Relaxed point defects in Sr4Hf3GeO12 (P-1)

Each is one defect in a periodic cell, named by the atoms that it adds and removes. Nearby atoms may have rearranged, and its site needn't be the most stable one. Unless it was free, the lattice is the bulk crystal's, which may come from another functional.

One Hf vacancy (Ge4Hf11O48Sr16), relaxed in r2SCAN:
79
Lattice="-11.3191 -0.0118 0.004 -0.0236 -11.3199 -0.0001 5.6086 -16.9782 8.102" pbc="T T T"
Hf -5.681 -11.313 0.002
Hf -0.021 -11.297 0.023
O -4.619 -9.552 0.011
Hf -2.867 -8.478 0.016
Hf -11.297 -5.689 0.016
Hf -5.626 -5.67 0.039
O -1.105 -1.725 0.009
O -1.793 -10.197 0.112
O -6.812 -7.359 0.101
O -1.711 -4.547 0.138
O -7.437 -10.222 0.167
O -7.318 -4.499 0.195
O -10.208 -3.949 0.24
Sr -5.603 -14.1 1.953
O -5.703 -11.494 2.033
O 0.125 -11.4 1.974
O -2.98 -8.227 2.047
O 0.081 -6.022 2.032
O -5.309 -5.756 1.998
Sr -8.586 -5.71 1.982
O -3.033 -14.148 2.069
Sr -5.641 -8.524 2.089
Sr -2.756 -5.652 2.125
Sr -0.081 -13.942 2.187
O -8.701 -13.818 2.216
Sr -8.654 -11.243 2.182
Sr -0.067 -8.726 2.249
O -8.758 -8.495 2.205
Sr -2.595 -11.369 2.276
O -6.985 -15.426 3.694
O -7.204 -18.29 3.849
O -1.442 -15.542 3.851
O 1.505 -15.525 3.875
O -4.276 -9.872 3.926
O -7.195 -9.775 3.896
O -1.63 -9.703 3.924
Hf -5.617 -16.969 4.038
Hf -0.036 -16.999 4.033
Ge -8.342 -14.297 3.984
Ge -2.867 -14.203 4.042
O -1.648 -12.91 4.047
Hf -5.713 -11.326 4.039
Ge -2.932 -19.797 4.056
Ge -8.376 -19.641 4.061
O -4.112 -15.588 4.104
O -4.292 -18.523 4.242
O -1.595 -18.365 4.178
O -4.369 -12.882 4.187
O -7.37 -12.68 4.166
O 1.375 -18.615 4.257
O 1.278 -10.326 4.454
O 0.657 -11.545 4.875
Sr -2.793 -22.665 5.773
O 2.772 -14.34 5.823
Sr -0.186 -19.951 5.881
O 3.033 -19.795 5.93
O -0.292 -22.588 5.972
O -2.941 -20.012 6.046
Sr -2.777 -16.957 6.022
O -5.941 -16.832 6.007
O -0.072 -16.761 6.049
O -2.767 -14.331 6.031
Sr -5.674 -14.166 6.017
Sr -0.077 -14.086 6.012
Sr 2.918 -22.537 6.083
O -5.77 -22.412 6.066
Sr -5.621 -19.819 6.111
Sr 2.774 -16.97 6.075
O 1.592 -23.798 7.719
O 4.431 -24.328 7.905
O -3.946 -23.715 7.883
O 1.081 -20.932 7.898
O -4.01 -18.095 7.851
O -1.169 -18.708 7.97
O 1.675 -18.082 8.024
O -4.675 -26.521 8.079
Hf -2.927 -25.486 8.084
Hf -2.908 -19.793 8.092
Hf 2.789 -19.793 8.094
